Relaxed structures from a DFT study of an O vacancy near the interface of amorphous Al2O3 on amorphous InGaZnO4

They can include metastable forms and reference structures, such as a clean host or a free molecule. Learned potentials proposed many of the starting structures, and made any amorphous part.

A reaction's end (Al52Ga20HIn20O157Zn20, charge +1), relaxed in r2SCAN:
270
Lattice="11 0 0 0 11 0 0 0 25.6374" pbc="T T T"
Ga 8.386 3.787 0.171
O 7.566 9.51 0.244
O 0.231 9.871 0.178
In 2.615 3.93 0.504
O 5.749 7.173 0.614
Zn 6.816 0.226 0.681
Zn 3.581 0.51 0.713
O 1.349 7.727 0.929
O 9.088 5.381 0.973
Ga 5.707 5.279 1.083
In 3.645 7.535 1.078
In 9.374 9.116 1.146
O 5.792 3.223 1.17
O 3.848 5.418 1.306
In 0.082 6.088 1.27
O 3.027 2.177 1.625
O 9.034 2.728 1.55
Zn 10.953 2.848 1.572
O 3.299 9.733 1.578
O 0.346 0.908 1.678
Zn 1.427 9.682 1.826
O 5.553 0.325 2.171
O 0.94 4.363 2.218
O 9.688 7.508 2.523
Ga 5.796 2.094 2.565
O 8.814 10.539 2.614
Zn 8.467 5.745 2.821
O 6.433 5.562 2.852
Ga 10.403 0.308 3.134
O 4.39 7.716 3.088
Ga 2.882 2.001 3.434
In 4.356 9.895 3.448
Zn 8.823 2.852 3.474
O 1.119 6.684 3.545
O 0.422 9.698 3.492
O 7.156 1.956 3.798
O 4.617 2.68 3.89
Zn 5.029 4.707 4.006
Ga 1.359 4.822 3.979
Ga 10.789 7.92 3.963
O 2.926 0.31 4.097
O 9.276 4.563 4.188
Zn 2.94 7.101 4.257
In 6.129 7.378 4.303
O 10.074 1.531 4.424
O 1.708 2.957 4.42
O 6.162 9.463 4.382
In 7.611 10.944 4.425
O 3.217 5.18 4.552
Zn 1.656 10.125 5.009
O 7.985 6.973 5.08
O 3.037 8.795 5.138
Ga 5.725 2.381 5.517
O 6.201 4.184 5.517
Zn 0.095 2.773 5.638
O 10.757 8.05 5.749
O 0.802 4.838 5.837
O 8.956 10.151 5.812
In 8.28 5.023 5.931
O 6.684 0.942 6.092
O 5.122 6.79 6.094
In 2.762 3.961 6.324
O 4.125 2.255 6.553
Zn 0.33 6.453 6.74
In 8.774 8.228 6.704
O 1.001 10.665 6.758
In 3.969 8.249 6.952
In 9.954 0.406 7.124
Zn 2.757 0.847 7.089
O 9.72 2.527 7.113
O 1.47 2.472 7.173
Zn 5.644 5.345 7.367
O 9.459 6.241 7.388
O 4.216 10.34 7.363
O 1.851 7.544 7.592
O 7.444 4.439 7.772
O 7.028 8.785 7.815
Ga 0.925 9.144 7.841
In 6.381 10.815 7.801
O 3.965 4.467 7.967
O 10.191 8.912 8.446
O 8.364 0.367 8.519
In 8.027 2.565 8.533
Ga 4.342 2.689 8.515
O 6.015 1.895 8.654
In 0.228 3.059 8.771
Zn 8.537 5.53 9.011
O 3.289 1.138 9.088
O 4.223 8.265 9.082
O 10.873 0.989 9.276
O 5.924 6.05 9.276
O 1.964 9.686 9.342
Ga 3.867 10.157 9.267
O 9.448 3.843 9.645
Zn 2.266 7.518 9.579
In 6.322 8.1 9.658
O 5.635 10.408 9.942
Zn 1.585 0.492 9.975
O 1.643 3.897 10.013
Ga 9.994 7.947 10.059
O 8.322 7.087 10.204
O 4.488 3.384 10.369
Ga 4.694 5.248 10.357
O 0.47 6.926 10.373
In 9.315 0.231 10.493
Zn 5.962 1.421 10.575
O 7.893 1.786 10.688
O 3.184 6.346 10.789
Ga 2.829 2.988 11.179
O 9.748 9.363 11.268
O 2.078 1.374 11.586
In 1.189 5.329 11.613
In 9.14 3.081 11.703
O 3.417 9.329 11.786
O 5.411 5.888 12.03
Zn 7.498 6.378 11.974
Ga 4.224 7.478 11.973
O 5.927 8.418 11.977
O 5.15 1.224 12.28
O 10.971 3.646 12.304
Zn 5.077 10.305 12.25
O 10.064 1.01 12.43
O 8.111 4.672 12.478
O 2.792 4.165 12.571
Ga 0.859 1.24 12.927
Ga 9.81 8.937 13.072
O 8.312 7.782 13.247
Ga 2.303 9.128 13.272
Zn 4.332 4.845 13.431
O 0.552 8.284 13.386
O 3.242 7.36 13.498
O 0.553 5.612 13.636
Ga 5.943 2.01 13.693
O 7.81 2.2 13.756
Ga 6.69 8.454 13.797
O 1.498 10.755 13.832
O 5.866 3.816 14.03
Al 0.032 3.995 14.104
Al 7.716 4.091 14.094
O 6.275 10.213 14.053
O 0.71 2.338 14.366
O 9.517 10.016 14.534
Al 0.647 7 14.621
In 9.327 1.137 14.794
O 9.394 3.818 14.88
O 7.433 5.607 15.064
O 3.077 9.251 15.085
O 5.718 7.623 15.236
O 4.109 5.699 15.33
Al 3.623 7.523 15.309
O 5.335 1.459 15.391
O 10.198 7.28 15.57
Al 1.892 10.457 15.581
O 1.959 6.781 15.731
Al 6.2 10.939 15.664
O 3.036 3.382 15.776
Al 5.799 5.721 15.849
O 0.659 4.255 15.996
Al 8.651 6.515 16.025
Al 9.809 9.021 16.001
Al 1.357 2.506 16.078
Al 2.436 5.046 16.051
O 7.844 0.332 16.224
O 2.197 0.99 16.297
O 8.176 8.277 16.328
Al 4.58 2.778 16.391
O 0.435 9.701 16.363
O 10.49 1.904 16.565
Al 9.769 3.606 16.711
O 5.718 4.129 16.798
O 5.531 9.768 16.791
Al 6.51 8.236 16.934
O 8.928 5.194 17.197
O 8.047 2.849 17.259
O 3.945 7.683 17.269
O 6.638 6.409 17.396
Al 7.269 4.379 17.635
O 2.709 10.179 17.721
Al 7.887 1.183 17.777
O 2.482 5.218 17.826
Al 4.172 9.333 17.82
O 4.253 1.944 17.901
Al 2.603 1.055 18.134
O 1.518 2.604 18.051
Al 0.966 9.602 18.078
Al 2.717 6.885 18.301
O 1.358 7.954 18.543
O 6.463 0.555 18.639
Al 10.86 1.817 18.634
O 10.297 3.555 18.552
O 10.191 9.114 18.595
Al 1.163 4.314 18.683
O 6.767 8.528 18.709
O 0.848 0.236 18.835
O 9.293 0.851 18.787
O 0.131 5.747 19.009
Al 7.226 6.822 19.154
Al 9.461 5.069 19.331
Al 10.706 7.462 19.314
Al 5.077 1.522 19.433
O 7.494 4.756 19.359
O 8.954 6.856 19.384
O 4.562 9.37 19.607
Al 9.477 10.331 19.66
Al 6.385 9.996 19.769
O 3.339 0.887 19.884
O 3.481 6.752 19.901
O 1.952 4.228 20.334
O 5.965 6.413 20.344
O 5.958 2.833 20.387
O 0.451 1.956 20.467
O 7.987 10.198 20.509
Al 0.965 0.235 20.721
Al 4.852 7.786 20.685
Al 6.14 4.652 20.767
O 2.042 9.774 20.841
O 5.579 0.37 20.893
Al 3.736 10.454 20.942
Al 2.985 5.492 21.031
O 0.12 7.517 21.039
O 9.719 4.788 21.116
O 10.435 10.41 21.092
O 6.203 8.793 21.439
Al 1.342 3.024 21.489
O 4.399 4.58 21.621
Al 6.535 1.71 21.715
Al 1.687 8.184 21.752
Al 0.113 5.838 21.928
O 3.651 8.307 21.96
O 1.909 6.338 22.13
Al 7.602 9.588 22.109
O 8.225 2.224 22.203
O 7.173 4.794 22.294
Al 8.769 3.961 22.36
O 2.721 2.437 22.503
O 1.009 0.469 22.551
O 0.566 4.063 22.643
O 3.864 10.921 22.751
Al 4.152 3.379 22.904
Al 10.622 10.246 22.859
O 9.072 9.095 22.97
O 7.082 0.097 23.062
O 5.611 2.378 23.086
Al 2.479 0.854 23.329
O 0.79 8.865 23.307
O 10.201 6.193 23.388
O 5.065 6.442 23.542
Al 4.262 7.946 23.556
Al 6.602 5.736 23.697
Al 5.359 10.852 23.702
Al 8.416 1.302 23.759
Al 9.287 7.548 23.799
O 9.929 0.453 24.141
O 9.294 3.726 24.1
O 7.604 7.155 24.144
O 5.481 9.143 24.17
Al 0.077 4.029 24.305
O 4.088 3.5 24.665
O 3.026 8.183 24.75
O 2.121 0.472 24.982
Al 5.72 2.656 25.02
Al 1.337 8.622 24.971
O 7.483 1.929 25.133
O 6.711 4.599 25.095
O 5.158 0.826 25.163
Al 6.609 8.223 25.183
O 0.482 2.564 25.262
O 1.064 5.112 25.284
Al 0.382 0.748 25.447
H 9.817 7.853 25.38

A reaction's end (Al52Ga20HIn20O157Zn20, charge +1), relaxed in r2SCAN:
270
Lattice="11 0 0 0 11 0 0 0 25.6374" pbc="T T T"
Ga 8.394 3.699 0.106
O 0.336 9.709 0.215
O 7.654 9.355 0.304
In 2.731 3.918 0.543
O 5.768 7.186 0.648
Zn 3.715 0.421 0.808
In 0.018 6.008 0.76
In 9.493 8.432 0.807
O 9.045 5.317 0.932
Ga 5.797 5.268 1.083
O 5.804 3.184 1.152
In 3.716 7.507 1.167
O 3.943 5.378 1.376
O 9.122 2.693 1.513
O 1.53 7.423 1.496
O 0.263 0.836 1.646
O 2.958 2.086 1.591
Zn 0.047 2.817 1.561
O 3.26 9.686 1.642
Zn 7.073 10.562 1.598
Zn 1.385 9.518 1.895
O 0.919 4.472 2.107
O 5.427 0.269 2.19
Ga 5.778 2.049 2.53
H 1.429 7.089 2.475
O 9.533 7.455 2.736
O 8.633 10.476 2.725
Zn 8.553 5.679 2.817
O 6.487 5.551 2.865
Ga 10.275 0.216 3.054
O 4.397 7.685 3.191
Ga 2.835 1.97 3.421
Zn 8.795 2.792 3.414
O 0.328 9.658 3.52
In 4.284 9.849 3.583
O 7.102 1.927 3.795
O 4.576 2.649 3.843
O 1.141 6.737 3.818
Zn 5.018 4.691 3.938
Ga 1.298 4.823 3.926
O 2.866 0.306 4.148
Ga 10.676 7.904 4.081
O 9.265 4.473 4.215
O 1.564 2.931 4.279
In 6.19 7.38 4.312
O 6.197 9.485 4.344
O 9.976 1.428 4.389
O 3.188 5.087 4.517
Zn 3.044 7.032 4.492
In 7.667 10.975 4.609
Zn 1.567 10.104 5.008
O 7.951 6.949 5.244
O 3.018 8.825 5.205
Ga 5.689 2.38 5.487
O 6.153 4.183 5.503
Zn 0.021 2.706 5.575
O 0.771 4.786 5.817
O 10.759 8.071 5.878
In 8.278 4.969 5.951
O 5.021 6.786 6.045
O 8.95 10.115 5.966
O 6.677 0.995 6.169
In 2.712 3.922 6.293
O 4.087 2.228 6.52
Zn 0.336 6.394 6.75
In 8.758 8.188 6.826
O 0.992 10.64 6.785
In 3.985 8.262 7.02
Zn 2.733 0.81 7.077
O 1.421 2.425 7.119
O 9.688 2.492 7.111
In 9.97 0.373 7.246
Zn 5.597 5.325 7.318
O 9.481 6.185 7.434
O 4.227 10.342 7.41
O 1.865 7.492 7.611
O 7.407 4.425 7.775
Ga 0.891 9.069 7.791
O 3.921 4.445 7.932
O 6.973 8.782 7.857
In 6.354 10.826 7.867
In 7.995 2.554 8.534
Ga 4.304 2.678 8.489
O 10.176 8.91 8.497
O 8.325 0.359 8.588
O 5.979 1.904 8.67
In 0.206 3.062 8.733
Zn 8.511 5.511 9.025
O 3.242 1.144 9.077
O 4.214 8.274 9.14
O 5.882 6.045 9.232
O 10.826 0.999 9.305
O 1.933 9.664 9.317
Ga 3.835 10.162 9.32
O 9.428 3.829 9.636
Zn 2.233 7.538 9.605
In 6.305 8.077 9.693
Zn 1.542 0.464 9.953
O 1.615 3.897 9.986
O 5.592 10.446 10.005
Ga 9.973 7.954 10.108
O 8.302 7.079 10.216
O 4.46 3.383 10.349
Ga 4.668 5.245 10.333
O 0.45 6.938 10.406
In 9.264 0.247 10.551
Zn 5.912 1.494 10.598
O 7.853 1.815 10.722
O 3.161 6.339 10.784
Ga 2.799 2.981 11.149
O 9.714 9.375 11.307
O 2.038 1.372 11.552
In 1.185 5.331 11.604
In 9.129 3.109 11.695
O 3.415 9.337 11.755
O 5.397 5.887 12.002
Zn 7.481 6.39 11.992
Ga 4.214 7.478 11.954
O 5.928 8.411 11.977
Zn 5.092 10.32 12.209
O 5.109 1.248 12.299
O 10.96 3.662 12.297
O 10.041 1.026 12.469
O 2.782 4.155 12.548
O 8.1 4.688 12.482
Ga 0.852 1.257 12.919
Ga 9.807 8.945 13.112
Ga 2.308 9.142 13.248
O 8.311 7.784 13.269
Zn 4.317 4.843 13.412
O 0.557 8.301 13.379
O 3.241 7.375 13.482
O 0.563 5.63 13.629
Ga 5.933 2.029 13.693
O 7.797 2.22 13.766
Ga 6.69 8.47 13.798
O 1.507 10.771 13.803
O 5.855 3.835 14.033
O 6.284 10.231 14.034
Al 0.035 4.015 14.095
Al 7.711 4.101 14.097
O 0.73 2.366 14.348
Al 0.657 7.02 14.613
O 9.526 10.019 14.576
In 9.321 1.141 14.779
O 9.398 3.842 14.868
O 7.432 5.619 15.063
O 3.107 9.278 15.053
O 5.721 7.638 15.23
O 4.111 5.72 15.31
Al 3.634 7.547 15.292
O 5.333 1.471 15.387
Al 1.917 10.479 15.542
O 10.217 7.298 15.576
Al 6.202 10.953 15.648
O 1.972 6.811 15.722
O 3.048 3.409 15.752
Al 5.797 5.738 15.84
O 0.668 4.28 15.98
Al 2.443 5.072 16.031
Al 8.666 6.531 15.999
Al 1.374 2.53 16.053
Al 9.833 9.031 16.059
O 7.84 0.358 16.209
O 2.216 1.009 16.264
O 8.184 8.279 16.326
O 0.486 9.702 16.329
Al 4.589 2.804 16.37
O 10.496 1.926 16.544
Al 9.774 3.633 16.694
O 5.721 4.15 16.791
O 5.552 9.78 16.782
Al 6.521 8.244 16.929
O 8.05 2.881 17.247
O 8.937 5.222 17.185
O 3.957 7.705 17.257
O 6.628 6.42 17.4
Al 7.276 4.415 17.623
O 2.747 10.206 17.709
Al 7.885 1.214 17.753
O 2.492 5.244 17.805
Al 4.198 9.348 17.817
O 4.263 1.97 17.881
O 1.531 2.626 18.004
Al 1.006 9.617 18.036
Al 2.619 1.08 18.095
Al 2.735 6.905 18.287
O 10.307 3.579 18.529
O 1.371 7.973 18.534
O 10.187 9.126 18.499
O 6.471 0.579 18.623
Al 10.866 1.833 18.575
O 9.299 0.865 18.744
Al 1.183 4.325 18.661
O 6.779 8.545 18.704
O 0.864 0.252 18.769
O 0.155 5.756 19.03
Al 7.237 6.839 19.152
Al 9.474 5.087 19.331
Al 10.718 7.477 19.291
Al 5.092 1.56 19.408
O 7.507 4.786 19.352
O 8.971 6.878 19.365
O 4.578 9.391 19.607
Al 9.48 10.338 19.595
Al 6.397 10.018 19.755
O 3.338 0.939 19.869
O 3.505 6.776 19.887
O 2.027 4.208 20.28
O 0.477 1.978 20.382
O 5.977 2.861 20.363
O 5.991 6.441 20.367
O 8.007 10.21 20.489
Al 1.007 0.262 20.639
Al 4.861 7.807 20.706
Al 6.165 4.674 20.77
O 2.092 9.801 20.788
O 5.588 0.399 20.868
Al 3.769 10.51 20.908
Al 3.006 5.497 21.001
O 0.124 7.558 21.015
O 10.475 10.43 20.998
O 9.704 4.826 21.123
Al 1.398 3.004 21.418
O 6.202 8.825 21.441
O 4.426 4.613 21.623
Al 6.542 1.737 21.693
Al 1.711 8.202 21.689
Al 0.121 5.856 21.921
O 3.646 8.27 21.997
O 1.905 6.338 22.073
Al 7.614 9.599 22.09
O 8.249 2.191 22.186
O 7.191 4.775 22.308
Al 8.796 3.932 22.358
O 1.014 0.575 22.464
O 2.754 2.466 22.513
O 0.58 4.032 22.546
O 3.874 10.91 22.724
Al 10.634 10.294 22.753
Al 4.189 3.412 22.909
O 9.117 9.116 22.904
O 7.081 0.065 23.083
O 5.613 2.375 23.051
O 0.89 9.019 23.182
Al 2.495 0.871 23.277
O 10.275 6.272 23.401
O 5.07 6.439 23.609
Al 4.221 7.912 23.611
Al 6.618 5.734 23.702
Al 5.359 10.848 23.739
Al 8.393 1.253 23.761
Al 9.304 7.584 23.759
O 9.939 0.399 24.126
O 9.411 3.727 24.067
O 7.609 7.194 24.075
Al 0.203 3.786 24.209
O 5.431 9.136 24.213
O 4.143 3.529 24.663
Al 1.673 9.313 24.713
O 2.074 0.118 24.848
O 2.974 8.164 24.843
O 7.508 2.087 25.013
Al 5.726 2.575 25.017
O 5.036 0.868 25.112
O 6.754 4.673 25.128
O 1.202 4.927 25.111
O 0.605 2.376 25.196
Al 6.598 8.206 25.165
Al 0.309 0.619 25.469

A reaction's end (Al52Ga20HIn20O157Zn20, charge +1), relaxed in HSE06:
270
Lattice="11 0 0 0 11 0 0 0 25.6374" pbc="T T T"
Ga 8.391 3.806 0.158
O 7.56 9.497 0.244
O 0.214 9.854 0.165
In 2.64 3.939 0.495
Zn 6.777 0.203 0.645
O 5.738 7.185 0.585
Zn 3.572 0.518 0.701
O 1.348 7.708 0.899
O 9.102 5.398 0.952
Ga 5.705 5.295 1.07
In 3.649 7.551 1.056
In 9.36 9.105 1.142
O 5.787 3.224 1.161
In 0.09 6.075 1.246
O 3.849 5.437 1.275
O 9.037 2.764 1.54
Zn 10.963 2.839 1.542
O 3.004 2.191 1.617
O 3.288 9.727 1.564
O 0.329 0.891 1.652
Zn 1.415 9.687 1.802
O 5.515 0.337 2.131
O 0.927 4.368 2.222
O 9.704 7.509 2.506
Ga 5.807 2.087 2.552
O 8.828 10.505 2.636
O 6.422 5.585 2.837
Zn 8.464 5.745 2.794
Ga 10.406 0.302 3.121
O 4.395 7.732 3.07
Ga 2.896 2.002 3.429
In 4.354 9.903 3.419
Zn 8.819 2.846 3.466
O 1.136 6.687 3.54
O 0.436 9.701 3.484
O 7.161 1.918 3.779
O 4.633 2.669 3.879
Ga 10.806 7.922 3.938
Zn 5.043 4.7 4.004
Ga 1.377 4.825 3.971
O 2.932 0.306 4.074
O 9.219 4.571 4.186
Zn 2.953 7.102 4.24
In 6.116 7.407 4.303
O 6.163 9.483 4.333
O 10.1 1.55 4.385
O 1.735 2.961 4.422
In 7.624 10.936 4.441
O 3.23 5.179 4.548
Zn 1.667 10.12 5.006
O 7.953 7.001 5.092
O 3.047 8.792 5.136
Ga 5.722 2.372 5.518
O 6.201 4.171 5.513
Zn 0.106 2.758 5.639
O 10.74 8.049 5.719
O 0.816 4.84 5.821
O 8.952 10.17 5.847
In 8.247 5.058 5.915
O 6.684 0.94 6.095
O 5.128 6.813 6.094
In 2.764 3.952 6.31
O 4.13 2.252 6.551
Zn 0.329 6.463 6.712
In 8.782 8.235 6.696
O 1.007 10.662 6.764
In 3.964 8.258 6.945
Zn 2.765 0.857 7.098
O 9.744 2.482 7.136
In 9.962 0.38 7.18
O 1.475 2.485 7.179
O 4.241 10.341 7.349
Zn 5.634 5.352 7.375
O 9.453 6.258 7.365
O 1.852 7.557 7.593
O 7.458 4.444 7.757
O 7.061 8.803 7.834
In 6.409 10.823 7.809
O 3.963 4.455 7.938
Ga 0.945 9.155 7.86
In 8.042 2.574 8.53
Ga 4.356 2.696 8.515
O 10.212 8.919 8.454
O 8.376 0.382 8.559
O 6.035 1.914 8.664
In 0.235 3.037 8.78
Zn 8.562 5.537 8.991
O 3.305 1.141 9.084
O 4.239 8.275 9.061
Ga 3.893 10.166 9.235
O 10.895 0.981 9.317
O 5.917 6.053 9.288
O 1.997 9.694 9.347
O 9.454 3.838 9.632
Zn 2.274 7.525 9.582
In 6.32 8.096 9.643
O 5.644 10.411 9.926
Zn 1.618 0.488 10.004
O 1.616 3.905 10.024
Ga 9.996 7.966 10.071
O 8.332 7.091 10.201
O 4.466 3.406 10.358
Ga 4.698 5.261 10.387
O 0.471 6.946 10.399
In 9.338 0.257 10.537
Zn 5.996 1.401 10.579
O 7.924 1.797 10.712
O 3.199 6.373 10.797
Ga 2.816 3.01 11.177
O 9.745 9.378 11.287
O 2.077 1.397 11.607
In 1.187 5.346 11.625
In 9.143 3.118 11.7
O 3.41 9.329 11.837
O 5.411 5.9 12.046
Zn 7.504 6.384 11.977
Ga 4.222 7.49 11.997
O 5.92 8.424 11.983
O 5.191 1.226 12.289
O 10.948 3.697 12.309
Zn 5.059 10.312 12.29
O 10.081 1.03 12.478
O 2.801 4.2 12.549
O 8.089 4.668 12.488
Ga 0.88 1.238 12.968
Ga 9.806 8.93 13.089
O 8.301 7.792 13.251
Ga 2.298 9.119 13.313
Zn 4.331 4.855 13.447
O 0.545 8.284 13.42
O 3.248 7.356 13.526
Ga 5.945 2.019 13.716
O 0.589 5.618 13.658
O 7.807 2.207 13.794
Ga 6.68 8.454 13.805
O 1.503 10.752 13.868
O 5.865 3.821 14.05
Al 0.04 4.008 14.108
Al 7.721 4.091 14.109
O 6.261 10.206 14.075
O 0.784 2.394 14.353
O 9.511 10.009 14.55
Al 0.647 6.997 14.65
In 9.299 1.119 14.805
O 9.405 3.841 14.88
O 7.435 5.599 15.085
O 3.07 9.239 15.112
O 5.724 7.616 15.247
Al 3.62 7.513 15.332
O 5.327 1.458 15.404
O 4.108 5.696 15.354
O 10.187 7.27 15.583
Al 1.893 10.447 15.619
Al 6.187 10.937 15.68
O 3.04 3.386 15.802
O 1.958 6.777 15.762
Al 5.8 5.708 15.861
O 0.657 4.257 16.029
Al 9.806 9.007 16.008
Al 1.36 2.511 16.081
Al 2.433 5.043 16.075
Al 8.64 6.509 16.053
O 7.829 0.33 16.233
O 2.191 0.991 16.31
O 8.176 8.271 16.348
Al 4.578 2.776 16.411
O 0.427 9.687 16.379
O 10.482 1.899 16.523
Al 9.78 3.603 16.704
O 5.72 4.121 16.814
O 5.525 9.76 16.801
Al 6.503 8.227 16.939
O 8.931 5.184 17.214
O 8.053 2.844 17.261
O 3.946 7.675 17.282
O 6.646 6.4 17.398
Al 7.276 4.37 17.638
O 2.697 10.17 17.713
Al 7.884 1.182 17.781
O 2.48 5.213 17.845
Al 4.163 9.327 17.822
O 4.247 1.936 17.914
Al 2.596 1.05 18.14
O 1.507 2.594 18.056
Al 0.957 9.59 18.091
Al 2.712 6.88 18.307
O 10.297 3.544 18.549
O 6.462 0.554 18.643
Al 10.863 1.812 18.645
O 1.354 7.945 18.556
O 10.192 9.104 18.607
Al 1.153 4.307 18.682
O 6.746 8.511 18.715
O 0.843 0.228 18.839
O 9.298 0.845 18.776
O 0.123 5.738 19.014
Al 7.221 6.809 19.156
Al 9.454 5.064 19.325
Al 10.698 7.451 19.319
Al 5.072 1.507 19.44
O 7.487 4.75 19.361
O 8.948 6.847 19.379
O 4.552 9.368 19.603
Al 9.478 10.329 19.655
Al 6.377 9.987 19.768
O 3.335 0.868 19.884
O 3.485 6.745 19.903
O 1.948 4.223 20.333
O 5.963 6.404 20.348
O 5.95 2.827 20.387
O 0.454 1.949 20.467
O 7.985 10.191 20.493
Al 0.958 0.228 20.723
Al 4.853 7.781 20.677
Al 6.133 4.645 20.769
O 2.026 9.763 20.837
O 5.579 0.365 20.893
Al 3.72 10.43 20.939
Al 2.981 5.486 21.027
O 0.11 7.508 21.04
O 9.709 4.784 21.111
O 10.424 10.413 21.091
O 6.199 8.797 21.424
Al 1.341 3.021 21.484
O 4.391 4.571 21.623
Al 6.537 1.708 21.707
Al 1.674 8.176 21.745
Al 0.105 5.831 21.922
O 3.647 8.318 21.944
O 1.903 6.337 22.118
Al 7.598 9.591 22.095
O 8.22 2.23 22.197
O 7.162 4.789 22.296
Al 8.762 3.967 22.356
O 0.999 0.459 22.547
O 2.709 2.432 22.508
O 0.558 4.06 22.631
O 3.851 10.919 22.736
Al 4.15 3.362 22.895
Al 10.611 10.238 22.853
O 7.085 0.102 23.043
O 9.062 9.091 22.955
O 5.602 2.357 23.077
Al 2.467 0.844 23.322
O 0.777 8.856 23.299
O 10.194 6.189 23.378
O 5.069 6.468 23.523
Al 4.262 7.968 23.541
Al 8.411 1.309 23.75
Al 6.593 5.743 23.691
Al 5.356 10.873 23.665
Al 9.285 7.547 23.784
O 9.915 0.443 24.125
O 9.291 3.722 24.09
O 7.601 7.158 24.125
O 5.486 9.163 24.146
Al 0.076 4.002 24.293
O 4.098 3.5 24.653
O 3.025 8.195 24.735
O 2.109 0.456 24.971
Al 5.72 2.65 25.014
Al 1.332 8.617 24.958
O 5.146 0.826 25.137
O 7.475 1.927 25.12
O 6.713 4.615 25.098
O 0.458 2.535 25.236
Al 6.604 8.226 25.154
O 1.067 5.066 25.283
Al 0.367 0.731 25.427
H 9.809 7.852 25.365
